Relaxed structures from a DFT study of these cases:
- a Si vacancy with added 2 H near the interface of SiO2 on Si(001) (model 3)
- a Si vacancy near the interface of SiO2 on Si(001) (model 3)

They can include metastable forms and reference structures, such as a clean host or a free molecule. Learned potentials proposed many of the starting structures, and made any amorphous part.

A periodic cell (H8O69Si132, charge +2), relaxed in r2SCAN:
209
Lattice="10.8886 0 0 0 10.8886 0 0.5359 0.1607 30.0152" pbc="T T T"
O 2.813 8.151 0.161
O 8.325 2.659 0.253
Si 4.391 4.078 0.625
Si 1.656 7.061 0.605
Si 3.932 9.275 0.621
Si 1.276 1.243 0.71
Si 9.128 9.061 0.742
Si 7.247 1.522 0.769
Si 9.439 3.734 0.823
Si 7.447 7.332 0.77
Si 2.819 5.375 1.86
Si 5.576 8.168 1.947
Si 5.666 2.725 2.049
Si 8.322 5.471 1.969
Si 0.083 8.165 1.97
Si 2.822 10.876 1.971
Si 8.296 10.804 2.109
Si 0.053 2.586 2.179
Si 4.228 1.333 3.325
Si 1.493 4.046 3.33
Si 4.221 6.722 3.267
Si 1.454 9.516 3.345
Si 6.985 4.105 3.393
Si 9.716 6.74 3.376
Si 6.841 9.516 3.416
Si 9.637 1.23 3.518
Si 2.859 2.684 4.694
Si 0.163 5.384 4.748
Si 5.563 5.412 4.715
Si 2.848 8.103 4.653
Si 8.279 8.111 4.694
Si 8.292 2.687 4.779
Si 0.146 10.797 4.819
Si 5.528 10.877 4.776
Si 1.512 1.317 6.091
Si 6.918 1.326 6.126
Si 4.218 4.037 6.067
Si 9.687 4.028 6.119
Si 1.515 6.761 6.083
Si 6.933 6.754 6.076
Si 9.632 9.442 6.105
Si 4.172 9.464 6.077
Si 2.871 5.387 7.448
Si 5.555 8.099 7.43
Si 11.013 8.102 7.447
Si 0.15 2.647 7.474
Si 5.563 2.693 7.463
Si 8.299 5.396 7.451
Si 2.84 10.832 7.465
Si 8.284 10.817 7.47
Si 4.204 1.329 8.806
Si 9.659 1.284 8.83
Si 1.53 4.008 8.806
Si 6.945 4.033 8.818
Si 4.215 6.749 8.829
Si 9.652 6.765 8.82
Si 6.902 9.437 8.808
Si 1.464 9.471 8.816
Si 11.047 5.383 10.108
Si 5.545 10.817 10.128
Si 2.88 2.666 10.223
Si 8.299 2.658 10.182
Si 5.592 5.381 10.193
Si 2.836 8.121 10.175
Si 8.244 8.08 10.206
Si 11.004 10.804 10.211
Si 1.512 1.27 11.548
Si 6.901 1.257 11.49
Si 9.718 4.043 11.471
Si 1.508 6.697 11.502
Si 4.179 9.518 11.524
Si 4.284 4.021 11.59
Si 6.925 6.688 11.62
Si 9.601 9.451 11.566
Si 11.069 2.692 12.825
Si 10.911 7.956 12.814
Si 5.604 2.56 12.942
Si 2.929 5.424 12.904
Si 5.552 8.181 12.855
Si 8.236 10.845 12.937
Si 8.337 5.257 12.952
Si 2.821 10.818 12.983
Si 7.488 3.361 14.118
Si 1.233 9.424 14.097
Si 9.422 1.742 14.218
Si 1.565 4.029 14.186
Si 4.088 7.016 14.234
Si 9.636 6.651 14.34
Si 6.874 9.47 14.32
Si 4.2 1.31 14.4
H 6.584 5.489 14.845
Si 10.687 10.795 15.358
H 7.175 3.542 15.561
Si 10.991 5.187 15.609
Si 2.497 8.113 15.558
Si 8.256 8.086 15.636
Si 3.043 2.929 15.681
Si 5.569 6.065 15.757
Si 5.463 10.739 15.761
O 1.055 0.654 16.108
Si 9.989 3.149 16.237
Si 4.236 4.558 16.806
Si 3.773 9.521 16.881
Si 9.335 9.659 16.923
Si 1.691 6.36 16.958
O 2.299 2.538 17.147
Si 0.817 1.875 17.163
H 8.844 3.175 17.165
Si 6.911 7.191 17.337
O 2.995 5.478 17.412
O 8.205 10.645 17.637
Si 6.711 0.363 17.727
H 3.027 10.508 17.713
O 5.092 3.858 18.003
O 10.119 8.904 18.14
O 1.091 7.015 18.317
Si 5.319 8.569 18.288
O 6.755 1.845 18.354
O 11.18 1.232 18.537
O 7.624 4.381 18.789
Si 6.357 3.357 18.857
O 9.54 6.396 18.945
Si 10.635 7.606 18.98
O 5.919 10.183 18.983
Si 7.978 5.952 19.131
O 4.893 7.655 19.561
Si 10.963 1.31 20.135
O 5.875 3.272 20.38
O 9.38 1.314 20.526
O 11.011 8.149 20.453
O 0.748 2.69 20.593
Si 5.633 10.63 20.642
O 4.634 0.981 20.67
O 7.677 6.213 20.705
O 0.7 10.818 20.73
O 3.288 3.169 20.98
O 7.071 0.166 21.153
Si 4.72 2.518 21.222
Si 4.636 7.799 21.164
O 1.599 5.107 21.388
O 4.971 9.382 21.394
Si 10.903 9.486 21.371
Si 1.793 3.485 21.532
O 3.118 7.376 21.484
Si 8.61 0.354 21.589
O 9.314 9.788 21.554
O 5.616 6.893 22.048
Si 7.051 6.152 22.209
Si 2.378 6.185 22.319
O 6.926 4.618 22.709
O 5.212 2.571 22.754
O 0.714 9.24 22.788
O 1.517 2.917 23.009
O 8.664 0.986 23.052
O 3.511 5.33 23.102
O 7.888 6.982 23.311
O 1.41 6.817 23.429
Si 6.173 3.53 23.656
H 1.907 3.327 23.791
Si 0.709 8.16 23.99
O 10.107 7.776 24.405
Si 8.043 1.208 24.527
O 7.171 2.573 24.482
O 5.274 4.349 24.713
Si 3.872 5.138 24.665
Si 8.645 7.227 24.729
O 7.138 10.796 24.913
O 1.482 8.775 25.242
O 2.668 4.218 25.259
O 3.991 6.57 25.378
O 9.287 1.413 25.532
O 8.726 5.809 25.521
O 7.938 8.362 25.647
O 5.417 8.802 25.726
Si 6.858 9.539 25.918
H 2.924 10.687 26.042
O 0.738 2.653 26.15
Si 4.524 7.652 26.463
Si 2.197 9.499 26.498
Si 2.012 3.546 26.585
Si 10.136 2.212 26.65
O 9.345 3.593 26.986
Si 8.966 5.175 26.997
O 3.248 8.407 27.116
O 3.129 2.613 27.28
O 5.302 4.13 27.428
O 6.918 10.159 27.418
O 1.621 4.751 27.576
O 5.393 6.817 27.557
O 1.081 9.95 27.583
O 10.18 6.009 27.703
O 5.362 1.421 27.751
O 7.602 5.353 27.835
O 10.326 1.171 27.887
Si 4.561 2.801 28.001
Si 6.02 5.425 28.111
Si 6.141 0.2 28.491
Si 0.575 5.493 28.554
Si 10.989 10.747 28.589
O 9.884 9.71 29.184
O 1.379 6.682 29.296
O 5.09 10.152 29.302
H 7.696 7.259 29.353
O 7.21 0.88 29.488
O 4.379 3.096 29.59
O 10.909 4.405 29.607
H 2.341 2.315 29.708
O 5.765 5.325 29.72
O 0.896 0.307 29.924

A periodic cell (H8O69Si132, charge +2), relaxed in r2SCAN:
209
Lattice="10.8886 0 0 0 10.8886 0 0.5359 0.1607 30.0152" pbc="T T T"
O 2.816 8.181 0.148
O 8.331 2.69 0.24
Si 4.392 4.1 0.605
Si 1.656 7.092 0.574
Si 3.938 9.304 0.6
Si 1.28 1.262 0.686
Si 7.25 1.552 0.74
Si 7.447 7.354 0.736
Si 9.129 9.081 0.704
Si 9.446 3.763 0.806
Si 2.817 5.401 1.838
Si 0.082 8.195 1.945
Si 5.58 8.19 1.924
Si 2.83 0.021 1.953
Si 5.67 2.755 2.032
Si 8.32 5.503 1.952
Si 8.299 10.825 2.074
Si 0.06 2.607 2.157
Si 4.22 6.748 3.238
Si 4.232 1.367 3.305
Si 1.492 4.075 3.305
Si 1.454 9.549 3.315
Si 6.979 4.14 3.371
Si 9.714 6.774 3.353
Si 6.843 9.546 3.386
Si 9.634 1.25 3.481
Si 2.848 8.136 4.621
Si 2.859 2.719 4.676
Si 8.293 2.716 4.735
Si 0.163 5.417 4.722
Si 5.554 5.45 4.705
Si 8.28 8.147 4.674
Si 5.532 10.908 4.747
Si 0.142 10.826 4.794
Si 1.52 6.794 6.049
Si 4.175 9.494 6.04
Si 1.508 1.349 6.062
Si 6.923 1.364 6.087
Si 4.209 4.072 6.057
Si 9.681 4.051 6.07
Si 6.932 6.794 6.055
Si 9.635 9.47 6.09
Si 0.139 2.688 7.438
Si 5.568 2.724 7.432
Si 2.858 5.438 7.442
Si 8.302 5.415 7.407
Si 0.135 8.125 7.429
Si 5.554 8.147 7.408
Si 2.838 10.858 7.423
Si 8.291 10.87 7.435
Si 9.663 1.329 8.805
Si 4.203 1.351 8.751
Si 1.497 4.046 8.781
Si 6.947 4.072 8.785
Si 4.22 6.798 8.811
Si 9.667 6.752 8.776
Si 1.478 9.499 8.791
Si 6.906 9.501 8.77
Si 2.874 2.706 10.136
Si 8.294 8.127 10.098
Si 5.535 10.874 10.104
Si 8.283 2.692 10.156
Si 5.595 5.42 10.157
Si 11.03 5.412 10.152
Si 2.84 8.158 10.176
Si 11.023 10.852 10.173
Si 1.549 1.322 11.492
Si 6.883 1.316 11.47
Si 9.695 4.009 11.524
Si 4.238 4.06 11.507
Si 1.516 6.734 11.53
Si 6.944 6.782 11.53
Si 9.633 9.451 11.479
Si 4.2 9.555 11.513
Si 0.243 2.7 12.848
Si 8.502 5.562 12.798
Si 10.96 8.051 12.834
Si 5.595 8.217 12.833
Si 8.217 10.797 12.787
Si 5.536 2.65 12.863
Si 2.941 5.43 12.908
Si 2.866 10.902 12.946
H 6.461 3.52 13.658
Si 9.623 1.312 13.968
Si 1.419 9.437 14.119
Si 4.274 6.913 14.223
Si 1.597 4.049 14.251
Si 6.907 9.518 14.273
Si 4.219 1.388 14.367
Si 9.668 6.774 14.407
H 6.76 5.101 15.122
Si 10.866 10.767 15.408
Si 8.595 2.521 15.606
Si 11.139 5.383 15.623
Si 2.799 8.197 15.552
Si 8.264 8.202 15.684
Si 5.59 10.899 15.678
Si 3.106 2.974 15.76
Si 5.736 5.952 15.814
O 1.061 0.918 16.051
Si 10.17 3.661 16.853
Si 4.244 4.639 16.917
Si 1.803 6.57 16.937
Si 3.993 9.666 16.903
Si 9.408 9.763 16.95
Si 7.257 1.124 16.963
O 2.405 2.567 17.243
Si 0.884 1.987 17.262
O 3.006 5.589 17.448
Si 6.916 7.257 17.376
O 8.316 10.87 17.49
H 3.076 10.633 17.57
O 6.78 2.04 18.21
O 5.013 4.002 18.192
H 9.71 3.997 18.21
O 1.091 7.212 18.243
O 10.033 9.005 18.249
O 0.335 1.174 18.538
Si 5.364 8.641 18.453
Si 6.333 3.428 18.92
O 7.559 4.5 18.894
O 9.569 6.453 18.953
Si 10.635 7.686 18.998
Si 7.994 6.055 19.18
O 5.934 9.943 19.274
O 4.761 7.593 19.562
Si 10.953 1.243 20.144
O 5.903 3.112 20.422
O 9.364 1.209 20.506
O 11.043 8.138 20.487
O 0.728 2.627 20.607
O 4.639 0.83 20.846
O 7.745 6.333 20.76
Si 5.647 10.465 20.793
O 0.724 10.782 20.763
O 3.298 3.05 20.989
Si 4.572 7.707 21.182
Si 4.73 2.39 21.275
O 1.595 5.006 21.389
Si 10.943 9.458 21.43
O 7.055 10.957 21.378
Si 1.809 3.388 21.537
O 3.045 7.307 21.514
Si 8.617 0.297 21.641
O 4.962 9.23 21.596
O 9.362 9.748 21.656
O 5.527 6.689 21.981
Si 7.02 6.126 22.208
Si 2.336 6.099 22.329
O 7.004 4.569 22.666
O 5.202 2.573 22.809
O 0.792 9.187 22.827
O 1.534 2.83 23.023
O 8.766 1.014 23.07
O 3.481 5.262 23.112
O 1.347 6.705 23.444
O 7.716 6.993 23.38
Si 6.215 3.529 23.641
H 1.977 3.225 23.782
Si 0.674 8.068 23.987
O 10.03 7.743 24.283
Si 8.087 1.215 24.517
O 7.206 2.574 24.486
O 5.353 4.411 24.691
Si 3.913 5.132 24.655
Si 8.59 7.222 24.722
O 7.182 10.795 24.894
O 2.748 4.19 25.291
O 4.001 6.583 25.346
O 1.37 8.606 25.322
O 8.714 5.807 25.52
O 9.299 1.409 25.567
O 7.965 8.366 25.69
O 5.441 8.816 25.701
Si 6.882 9.551 25.901
H 2.828 10.612 25.854
O 0.747 2.676 26.138
Si 4.539 7.666 26.423
Si 2.161 9.45 26.448
Si 2.024 3.555 26.586
Si 10.154 2.229 26.653
O 9.362 3.607 27.002
Si 8.96 5.181 26.991
O 3.272 8.43 27.085
O 3.1 2.605 27.328
O 5.272 4.145 27.419
O 6.922 10.18 27.403
O 5.399 6.831 27.529
O 1.618 4.775 27.559
O 1.119 9.974 27.579
O 5.361 1.439 27.732
O 10.165 6.031 27.703
O 7.594 5.343 27.836
O 10.369 1.206 27.905
Si 4.55 2.809 27.998
Si 6.01 5.438 28.085
Si 6.146 0.223 28.464
Si 0.574 5.521 28.53
Si 11.017 10.763 28.574
O 9.898 9.725 29.153
O 1.381 6.717 29.267
H 7.688 7.272 29.323
O 5.101 10.181 29.291
O 7.211 0.915 29.463
O 4.39 3.096 29.594
O 10.927 4.446 29.61
H 2.327 2.331 29.674
O 5.751 5.35 29.7
O 0.908 0.298 29.933

A periodic cell (H8O69Si132, charge +2), relaxed in r2SCAN:
209
Lattice="10.8886 0 0 0 10.8886 0 0.5359 0.1607 30.0152" pbc="T T T"
O 2.778 8.212 0.154
O 8.294 2.713 0.251
Si 4.375 4.109 0.592
Si 1.624 7.112 0.569
Si 3.908 9.332 0.593
Si 1.252 1.298 0.684
Si 7.222 1.565 0.743
Si 7.412 7.383 0.742
Si 9.105 9.109 0.705
Si 9.408 3.792 0.81
Si 2.79 5.418 1.837
Si 5.544 8.218 1.939
Si 2.796 0.05 1.959
Si 5.635 2.771 2.047
Si 8.276 5.531 1.97
Si 0.049 8.218 1.961
Si 8.272 10.848 2.093
Si 10.91 2.631 2.168
Si 4.174 6.778 3.244
Si 4.186 1.399 3.32
Si 1.45 4.109 3.31
Si 1.414 9.583 3.324
Si 6.925 4.173 3.384
Si 9.671 6.808 3.37
Si 6.804 9.579 3.4
Si 9.589 1.289 3.498
Si 2.802 8.164 4.645
Si 2.809 2.754 4.702
Si 0.117 5.448 4.744
Si 5.498 5.483 4.732
Si 8.235 8.183 4.708
Si 5.49 0.056 4.771
Si 8.24 2.752 4.768
Si 0.097 10.856 4.82
Si 1.446 1.395 6.087
Si 6.863 1.41 6.118
Si 4.134 4.123 6.093
Si 9.625 4.096 6.096
Si 1.461 6.834 6.076
Si 6.879 6.828 6.075
Si 4.127 9.532 6.055
Si 9.58 9.519 6.124
Si 5.501 8.183 7.438
Si 2.785 10.897 7.445
Si 10.959 2.73 7.481
Si 5.509 2.781 7.473
Si 2.769 5.472 7.503
Si 8.246 5.46 7.452
Si 10.963 8.158 7.471
Si 8.232 10.923 7.491
Si 4.13 1.405 8.77
Si 6.891 4.122 8.833
Si 4.164 6.834 8.835
Si 9.599 6.802 8.83
Si 1.417 9.55 8.81
Si 6.851 9.536 8.799
Si 9.597 1.397 8.867
Si 1.365 4.11 8.862
Si 5.477 10.923 10.117
Si 2.779 2.749 10.165
Si 5.549 5.488 10.214
Si 2.772 8.194 10.191
Si 8.233 8.174 10.167
Si 10.966 10.899 10.215
Si 8.225 2.772 10.254
Si 10.856 5.427 10.29
Si 6.831 1.343 11.49
Si 1.436 1.408 11.544
Si 4.167 4.094 11.503
Si 1.438 6.776 11.533
Si 9.582 9.514 11.532
Si 4.101 9.642 11.498
Si 6.886 6.874 11.595
Si 9.418 4.155 11.776
Si 5.522 8.341 12.808
Si 5.449 2.661 12.852
Si 10.981 2.769 12.916
Si 2.884 5.478 12.901
Si 10.923 8.092 12.867
Si 8.188 10.88 12.854
Si 2.791 0.068 12.966
Si 7.991 5.615 13.299
H 6.366 3.553 13.62
Si 9.591 1.328 14.128
Si 1.412 9.443 14.137
Si 1.561 4.069 14.241
Si 4.285 6.95 14.16
Si 6.893 9.548 14.298
Si 4.223 1.362 14.378
Si 9.678 6.818 14.427
H 7.575 3.582 15.302
Si 6.06 5.857 15.306
Si 10.923 10.785 15.435
Si 2.841 8.218 15.522
Si 3.122 2.979 15.695
Si 11.157 5.392 15.666
Si 8.314 8.258 15.694
Si 8.554 2.579 15.801
Si 5.639 10.934 15.75
O 1.131 0.937 16.071
Si 4.488 4.631 16.573
Si 1.951 6.534 16.883
Si 4.035 9.647 16.899
Si 10.277 3.651 16.953
Si 9.508 9.748 16.99
Si 7.363 1.077 17.116
O 2.515 2.602 17.218
O 3.32 5.654 17.172
Si 6.959 7.098 17.22
Si 0.994 2.009 17.288
O 8.417 10.807 17.618
H 3.124 10.543 17.665
O 5.319 4.013 17.814
O 10.24 8.919 18.187
H 9.93 4.012 18.338
O 1.26 7.044 18.273
O 6.84 1.929 18.404
Si 5.406 8.499 18.359
O 0.498 1.163 18.572
Si 6.403 3.429 18.851
O 7.686 4.431 18.925
O 9.655 6.425 18.936
Si 10.789 7.596 18.968
Si 8.079 6.011 19.121
O 6.037 9.789 19.177
O 4.789 7.494 19.5
Si 10.991 1.185 20.149
O 5.694 3.322 20.277
O 9.388 1.082 20.436
O 11.174 8.073 20.46
O 4.783 0.845 20.621
O 0.639 2.587 20.708
O 7.759 6.354 20.684
Si 5.697 10.407 20.652
O 0.775 10.734 20.78
O 3.213 2.877 21.037
Si 4.577 7.684 21.108
Si 4.725 2.374 21.16
O 7.094 10.82 21.322
O 1.619 4.952 21.39
Si 11.008 9.384 21.403
O 3.064 7.253 21.467
O 4.897 9.241 21.456
Si 8.653 0.171 21.576
Si 1.763 3.331 21.593
O 9.414 9.629 21.594
O 5.561 6.734 21.956
Si 7.046 6.137 22.138
Si 2.372 6.054 22.307
O 7.011 4.575 22.585
O 5.29 2.513 22.672
O 0.817 9.127 22.826
O 8.806 0.888 23.011
O 1.482 2.854 23.106
O 3.529 5.223 23.082
O 7.756 6.973 23.33
O 1.409 6.661 23.448
Si 6.254 3.491 23.535
H 1.957 3.26 23.837
Si 0.704 8.01 23.983
O 10.067 7.659 24.288
Si 8.134 1.181 24.443
O 7.277 2.55 24.359
O 5.372 4.304 24.63
Si 3.968 5.094 24.622
Si 8.599 7.195 24.69
O 7.208 10.8 24.895
O 2.776 4.217 25.306
O 4.106 6.547 25.307
O 1.374 8.566 25.327
O 9.35 1.412 25.487
O 8.665 5.785 25.51
O 7.985 8.362 25.647
O 5.462 8.82 25.695
Si 6.908 9.549 25.885
H 2.834 10.575 25.866
O 0.768 2.699 26.13
Si 4.58 7.646 26.396
Si 2.171 9.405 26.448
Si 10.172 2.221 26.603
Si 2.047 3.567 26.588
O 9.358 3.583 26.974
Si 8.958 5.158 26.969
O 3.291 8.375 27.06
O 3.117 2.6 27.318
O 5.292 4.146 27.41
O 6.936 10.167 27.401
O 5.442 6.83 27.519
O 1.642 4.761 27.599
O 10.181 6.012 27.649
O 1.136 9.925 27.595
O 5.381 1.44 27.722
O 10.378 1.178 27.844
O 7.621 5.321 27.865
Si 4.567 2.808 27.983
Si 6.033 5.434 28.083
Si 6.152 0.215 28.453
Si 0.567 5.524 28.52
Si 11.027 10.756 28.55
O 9.896 9.744 29.158
O 1.35 6.736 29.265
H 7.651 7.299 29.33
O 5.089 10.188 29.282
O 7.203 0.905 29.474
O 4.399 3.096 29.581
O 10.883 4.479 29.614
H 2.307 2.399 29.704
O 5.744 5.355 29.696
O 0.912 0.334 29.901

A periodic cell (H8O69Si132, charge +1, net moment 1 μB), relaxed in r2SCAN:
209
Lattice="10.8886 0 0 0 10.8886 0 0.5359 0.1607 30.0152" pbc="T T T"
O 2.812 8.179 0.145
O 8.321 2.695 0.236
Si 4.389 4.102 0.621
Si 1.654 7.09 0.589
Si 3.93 9.304 0.611
Si 1.28 1.269 0.706
Si 9.13 9.086 0.723
Si 7.245 1.555 0.754
Si 9.438 3.763 0.816
Si 7.447 7.36 0.751
Si 2.811 5.4 1.837
Si 0.083 8.194 1.949
Si 5.574 8.193 1.927
Si 2.828 0.019 1.958
Si 5.669 2.758 2.037
Si 8.321 5.504 1.953
Si 8.292 10.83 2.077
Si 0.044 2.607 2.165
Si 4.217 6.746 3.246
Si 4.228 1.37 3.312
Si 1.487 4.072 3.31
Si 1.452 9.549 3.328
Si 6.979 4.141 3.381
Si 9.713 6.774 3.359
Si 6.838 9.547 3.392
Si 9.629 1.246 3.497
Si 2.847 8.134 4.618
Si 2.853 2.719 4.676
Si 8.289 2.713 4.739
Si 0.159 5.416 4.721
Si 5.552 5.447 4.701
Si 8.277 8.148 4.672
Si 5.529 10.909 4.748
Si 0.14 10.825 4.797
Si 4.169 9.495 6.042
Si 1.501 1.351 6.069
Si 6.916 1.364 6.095
Si 4.205 4.073 6.06
Si 9.677 4.051 6.075
Si 1.516 6.795 6.052
Si 6.928 6.795 6.056
Si 9.629 9.471 6.094
Si 5.56 2.724 7.431
Si 11.02 2.688 7.437
Si 2.856 5.438 7.433
Si 8.296 5.417 7.403
Si 5.551 8.149 7.404
Si 11.018 8.125 7.425
Si 2.833 10.859 7.42
Si 8.288 10.868 7.439
Si 4.197 1.346 8.754
Si 9.657 1.331 8.811
Si 1.495 4.047 8.779
Si 6.944 4.071 8.783
Si 4.215 6.799 8.807
Si 9.663 6.753 8.777
Si 1.471 9.5 8.791
Si 6.9 9.499 8.774
Si 2.862 2.699 10.132
Si 5.585 5.417 10.146
Si 11.037 5.414 10.139
Si 8.296 8.124 10.103
Si 5.534 10.875 10.103
Si 8.277 2.696 10.157
Si 2.837 8.161 10.169
Si 11.018 10.851 10.17
Si 1.53 1.327 11.499
Si 6.875 1.321 11.473
Si 9.69 4.022 11.522
Si 4.222 4.061 11.498
Si 1.508 6.742 11.525
Si 6.918 6.789 11.527
Si 9.623 9.461 11.486
Si 4.189 9.565 11.511
Si 8.509 5.597 12.77
Si 10.957 8.06 12.828
Si 5.584 8.227 12.828
Si 8.216 10.818 12.79
Si 5.52 2.657 12.852
Si 11.104 2.695 12.855
Si 2.931 5.433 12.901
Si 2.853 10.903 12.942
H 6.443 3.527 13.646
Si 9.612 1.307 14.015
Si 1.421 9.427 14.13
Si 1.583 4.051 14.241
Si 4.275 6.911 14.218
Si 6.899 9.528 14.262
Si 4.21 1.392 14.361
Si 9.664 6.782 14.407
H 6.76 5.095 15.134
Si 10.881 10.765 15.39
Si 2.809 8.19 15.542
Si 8.514 2.614 15.559
Si 11.131 5.38 15.62
Si 8.257 8.213 15.674
Si 5.593 10.913 15.674
Si 3.094 2.976 15.751
Si 5.734 5.952 15.803
O 1.063 0.917 16.06
Si 10.156 3.648 16.836
Si 7.276 1.158 16.934
Si 4.237 4.64 16.903
Si 1.801 6.572 16.922
Si 3.995 9.67 16.892
Si 9.414 9.776 16.928
O 2.402 2.573 17.24
Si 0.875 2.002 17.253
O 3.002 5.59 17.445
Si 6.912 7.262 17.367
O 8.331 10.895 17.461
H 3.071 10.626 17.563
O 6.787 2.037 18.211
O 5.012 4 18.177
H 9.707 4.015 18.189
O 1.085 7.219 18.227
O 10.02 9.013 18.241
Si 5.362 8.644 18.442
O 0.341 1.187 18.542
Si 6.331 3.427 18.906
O 7.551 4.506 18.898
O 9.565 6.461 18.952
Si 10.63 7.695 18.98
Si 7.989 6.061 19.169
O 5.941 9.937 19.276
O 4.755 7.6 19.558
Si 10.948 1.249 20.14
O 5.893 3.116 20.411
O 9.358 1.21 20.506
O 11.044 8.144 20.472
O 0.713 2.63 20.627
O 4.637 0.829 20.84
O 7.743 6.34 20.756
Si 5.646 10.464 20.788
O 0.718 10.789 20.764
O 3.289 3.045 20.988
Si 4.57 7.71 21.176
Si 4.726 2.391 21.264
O 1.594 5.007 21.394
Si 10.938 9.459 21.417
O 7.049 10.961 21.385
Si 1.804 3.389 21.543
O 3.044 7.309 21.518
Si 8.613 0.295 21.638
O 4.958 9.233 21.596
O 9.356 9.744 21.646
O 5.524 6.692 21.977
Si 7.019 6.129 22.201
Si 2.335 6.101 22.333
O 7 4.571 22.659
O 5.198 2.575 22.799
O 0.785 9.185 22.817
O 1.54 2.837 23.034
O 8.769 1.002 23.072
O 3.478 5.265 23.118
O 1.343 6.708 23.445
O 7.711 6.99 23.381
Si 6.213 3.529 23.632
H 1.983 3.237 23.791
Si 0.668 8.072 23.982
O 10.023 7.75 24.279
Si 8.087 1.213 24.516
O 7.205 2.572 24.472
O 5.352 4.406 24.687
Si 3.913 5.131 24.66
Si 8.586 7.224 24.723
O 7.18 10.797 24.9
O 2.749 4.19 25.298
O 4.005 6.582 25.348
O 1.366 8.616 25.313
O 8.718 5.811 25.522
O 9.299 1.416 25.564
O 7.959 8.368 25.69
O 5.437 8.819 25.709
Si 6.877 9.555 25.91
H 2.826 10.613 25.86
O 0.746 2.679 26.143
Si 4.536 7.667 26.429
Si 2.152 9.452 26.451
Si 2.022 3.559 26.596
Si 10.152 2.232 26.658
O 9.357 3.609 26.998
Si 8.958 5.185 26.997
O 3.261 8.426 27.081
O 3.098 2.609 27.336
O 5.268 4.148 27.421
O 6.918 10.185 27.409
O 5.394 6.832 27.534
O 1.612 4.782 27.56
O 1.105 9.974 27.572
O 5.358 1.44 27.733
O 10.163 6.031 27.709
O 7.588 5.348 27.831
O 10.362 1.204 27.903
Si 4.55 2.811 28.008
Si 6.005 5.438 28.095
Si 6.14 0.225 28.477
Si 0.57 5.52 28.544
Si 11.015 10.765 28.583
O 9.9 9.731 29.166
O 1.376 6.715 29.277
H 7.693 7.28 29.335
O 5.093 10.18 29.293
O 7.205 0.918 29.471
O 4.397 3.097 29.6
O 10.921 4.435 29.609
H 2.331 2.351 29.708
O 5.749 5.349 29.705
O 0.925 0.309 29.921
